Relaxed structures: P-4m2 InGaP2(001) [zincblende (100)] on Fm-3m NiO(100)

2 cells of InGaP2(001) on 2 of NiO(100), with [110] along [01-1]; the film is strained by +4.2% and +4.0% in the plane and −4.2% along its normal. The learned potential PET-MAD placed the film on the substrate, for up to three pairs of terminations. DFT then relaxed up to 6 Å on each side of the interface, with the rest of the substrate held and the rest of the film rigid, and the same atoms of each slab alone.

The interface (8 Ga, 8 In, 36 Ni, 36 O and 16 P atoms), relaxed in r2SCAN+rVV10:
104
Lattice="0 5.8625 0 -5.8727 0 0 0 0 53.76" pbc="T T F"
O -4.407 1.442 7.287
O -1.47 1.442 7.287
Ni -2.939 2.907 7.301
Ni -0.003 2.907 7.301
O -4.407 4.373 7.287
O -1.471 4.373 7.287
Ni -2.939 5.839 7.298
Ni -0.003 5.839 7.298
Ni -4.407 1.441 9.397
Ni -1.471 1.441 9.397
O -2.939 2.906 9.419
O -0.003 2.906 9.419
Ni -4.407 4.372 9.397
Ni -1.471 4.372 9.397
O -2.938 5.838 9.415
O -0.002 5.838 9.415
O -4.405 1.441 11.518
O -1.469 1.441 11.518
Ni -2.937 2.906 11.501
Ni -0.001 2.906 11.501
O -4.406 4.372 11.519
O -1.469 4.372 11.519
Ni -2.938 5.838 11.5
Ni -0.001 5.838 11.5
Ni -4.404 1.44 13.61
Ni -1.468 1.44 13.61
O -2.936 2.906 13.61
O 0 2.906 13.61
Ni -4.404 4.371 13.61
Ni -1.468 4.371 13.61
O -2.936 5.837 13.61
O 0 5.837 13.61
O -4.404 1.445 15.684
O -1.468 1.445 15.684
Ni -2.936 2.911 15.684
Ni 0 2.911 15.684
O -4.404 4.376 15.684
O -1.468 4.376 15.684
Ni -2.936 5.842 15.684
Ni 0 5.842 15.684
Ni -4.404 1.45 17.759
Ni -1.468 1.45 17.759
O -2.936 2.916 17.759
O 0 2.916 17.759
Ni -4.404 4.382 17.759
Ni -1.468 4.382 17.759
O -2.936 5.847 17.759
O 0 5.847 17.759
O -4.404 1.452 19.849
O -1.467 1.454 19.838
Ni -2.938 2.917 19.839
O -4.403 4.385 19.838
O -1.467 4.383 19.835
Ni -5.87 5.852 19.84
Ni -5.87 2.916 19.853
Ni -2.937 5.852 19.853
O -5.852 0.007 21.925
O -2.948 0.007 21.939
Ni -4.402 1.461 21.938
Ni -1.465 1.459 21.938
O -5.857 2.912 21.939
O -2.952 2.902 21.923
Ni -4.402 4.391 21.936
Ni -1.467 4.391 21.892
Ni -2.895 2.976 23.95
O -1.466 4.392 23.875
O -1.467 1.461 23.955
O -4.403 4.392 23.953
Ni -0.042 5.816 23.955
Ni -0.05 2.978 24.128
Ni -2.886 5.801 24.126
O -4.405 1.46 24.165
Ga -4.4 1.459 26.11
P -0.082 3.011 26.612
P -2.848 5.768 26.611
In -1.464 1.457 28.141
In -4.401 4.389 28.144
P -2.933 2.922 29.641
P -5.868 5.856 29.641
Ga -4.4 1.457 30.891
Ga -1.464 4.388 30.891
P -5.868 2.923 32.145
P -2.932 5.854 32.145
In -1.467 1.46 33.626
In -4.403 4.391 33.626
P -2.934 2.926 35.106
P -5.87 5.857 35.106
Ga -4.4 1.457 36.36
Ga -1.464 4.388 36.36
P -5.868 2.923 37.613
P -2.932 5.854 37.613
In -1.467 1.46 39.094
In -4.403 4.391 39.094
P -2.934 2.926 40.574
P -5.87 5.857 40.574
Ga -4.4 1.457 41.828
Ga -1.464 4.388 41.828
P -5.862 2.917 43.074
P -2.938 5.86 43.073
In -1.468 1.462 44.562
In -4.403 4.393 44.564
P -5.787 0.083 46.136
P -3.017 2.845 46.138
Ga -1.46 4.391 46.189

The strained slab of P-4m2 InGaP2(001) [zincblende (100)] alone (8 Ga, 8 In and 16 P atoms), relaxed in r2SCAN+rVV10:
32
Lattice="0 5.8625 0 -5.8727 0 0 0 0 33.6" pbc="T T F"
Ga -4.402 1.446 6.971
P -0.076 3.001 7.022
P -2.847 5.762 7.023
In -1.464 1.451 8.593
In -4.399 4.381 8.598
P -2.926 2.921 10.088
P -0.004 5.841 10.087
Ga -4.401 1.447 11.332
Ga -1.464 4.378 11.332
P -5.869 2.914 12.585
P -2.932 5.845 12.585
In -1.467 1.451 14.066
In -4.403 4.382 14.066
P -2.934 2.916 15.547
P -5.87 5.848 15.547
Ga -4.401 1.447 16.8
Ga -1.464 4.378 16.8
P -5.869 2.914 18.053
P -2.932 5.845 18.053
In -1.467 1.451 19.534
In -4.403 4.382 19.534
P -2.934 2.916 21.015
P -5.87 5.848 21.015
Ga -4.401 1.447 22.268
Ga -1.464 4.378 22.268
P -5.863 2.908 23.514
P -2.938 5.85 23.514
In -1.468 1.453 25.003
In -4.403 4.383 25.005
P -5.787 0.073 26.577
P -3.017 2.836 26.578
Ga -1.461 4.382 26.629

The interface (8 Ga, 8 In, 36 Ni, 36 O and 16 P atoms), relaxed in r2SCAN+rVV10:
104
Lattice="0 5.8625 0 -5.8727 0 0 0 0 53.76" pbc="T T F"
O -4.407 1.442 7.33
O -1.47 1.442 7.33
Ni -2.939 2.907 7.344
Ni -0.003 2.907 7.344
O -4.407 4.373 7.329
O -1.471 4.373 7.329
Ni -2.939 5.839 7.341
Ni -0.003 5.839 7.341
Ni -4.407 1.441 9.44
Ni -1.471 1.441 9.44
Ni -4.407 4.372 9.44
Ni -1.471 4.372 9.44
O -2.939 2.906 9.461
O -0.003 2.906 9.461
O -2.938 5.838 9.458
O -0.002 5.838 9.458
Ni -2.937 2.906 11.543
Ni -0.001 2.906 11.543
Ni -2.938 5.838 11.543
Ni -0.001 5.838 11.543
O -4.405 1.441 11.561
O -1.469 1.441 11.561
O -4.406 4.372 11.562
O -1.469 4.372 11.562
Ni -4.404 1.44 13.653
Ni -1.468 1.44 13.653
O -2.936 2.906 13.653
O 0 2.906 13.653
Ni -4.404 4.371 13.653
Ni -1.468 4.371 13.653
O -2.936 5.837 13.653
O 0 5.837 13.653
O -4.404 1.445 15.727
O -1.468 1.445 15.727
Ni -2.936 2.911 15.727
Ni 0 2.911 15.727
O -4.404 4.376 15.727
O -1.468 4.376 15.727
Ni -2.936 5.842 15.727
Ni 0 5.842 15.727
Ni -4.404 1.45 17.802
Ni -1.468 1.45 17.802
O -2.936 2.916 17.802
O 0 2.916 17.802
Ni -4.404 4.382 17.802
Ni -1.468 4.382 17.802
O -2.936 5.847 17.802
O 0 5.847 17.802
O -4.404 1.453 19.874
O -1.467 1.453 19.882
Ni -2.933 2.921 19.88
Ni -0.001 2.921 19.895
O -4.403 4.385 19.883
O -1.467 4.384 19.889
Ni -2.933 5.848 19.895
Ni -0.001 5.848 19.879
Ni -4.404 1.461 21.933
Ni -1.466 1.46 21.977
O -2.921 2.933 21.957
O -0.007 2.935 21.982
Ni -4.401 4.391 21.98
Ni -1.466 4.392 21.981
O -2.925 5.848 21.983
O -0.012 5.838 21.957
O -4.402 1.463 23.921
Ni -5.835 0.043 23.979
O -1.466 1.463 24.006
Ni -2.973 2.892 23.982
O -4.403 4.394 24.007
O -1.468 4.394 24.107
Ni -2.983 0.046 24.166
Ni -5.823 2.875 24.165
In -1.462 4.392 26.307
P -3.143 0.207 26.743
P -5.657 2.712 26.743
Ga -1.464 1.459 28.063
Ga -4.4 4.391 28.061
P -2.923 2.935 29.347
P -0.007 5.844 29.347
In -4.402 1.459 30.833
In -1.465 4.39 30.833
P -5.869 2.925 32.313
P -2.932 5.856 32.313
Ga -1.463 1.455 33.567
Ga -4.399 4.386 33.567
P -2.931 2.922 34.82
P -5.867 5.853 34.82
In -4.402 1.459 36.301
In -1.465 4.39 36.301
P -5.869 2.925 37.781
P -2.932 5.856 37.781
Ga -1.463 1.455 39.035
Ga -4.399 4.386 39.035
P -2.931 2.922 40.288
P -5.867 5.853 40.288
In -4.402 1.459 41.769
In -1.465 4.39 41.769
P -2.938 0.003 43.248
P -5.86 2.918 43.248
Ga -1.465 1.463 44.529
Ga -4.403 4.395 44.528
P -2.719 3.143 45.872
P -0.207 5.653 45.873
In -4.394 1.463 46.135

The strained slab of P-4m2 InGaP2(001) [zincblende (100)] alone (8 Ga, 8 In and 16 P atoms), relaxed in r2SCAN+rVV10:
32
Lattice="0 5.8625 0 -5.8727 0 0 0 0 33.6" pbc="T T F"
In -1.465 4.379 6.927
P -3.141 0.191 7.222
P -5.661 2.704 7.223
Ga -1.464 1.447 8.565
Ga -4.4 4.379 8.564
P -2.93 2.916 9.848
P -5.872 5.841 9.848
In -4.401 1.448 11.331
In -1.465 4.379 11.331
P -5.868 2.913 12.811
P -2.932 5.845 12.811
Ga -1.462 1.444 14.065
Ga -4.399 4.375 14.065
P -2.93 2.911 15.318
P -5.867 5.842 15.318
In -4.401 1.448 16.799
In -1.465 4.379 16.799
P -5.868 2.913 18.279
P -2.932 5.845 18.279
Ga -1.462 1.444 19.533
Ga -4.399 4.375 19.533
P -2.93 2.911 20.786
P -5.867 5.842 20.786
In -4.401 1.448 22.267
In -1.465 4.379 22.267
P -5.86 2.907 23.746
P -2.938 5.854 23.746
Ga -1.465 1.452 25.027
Ga -4.403 4.384 25.026
P -2.718 3.132 26.37
P -0.206 5.642 26.371
In -4.393 1.452 26.633
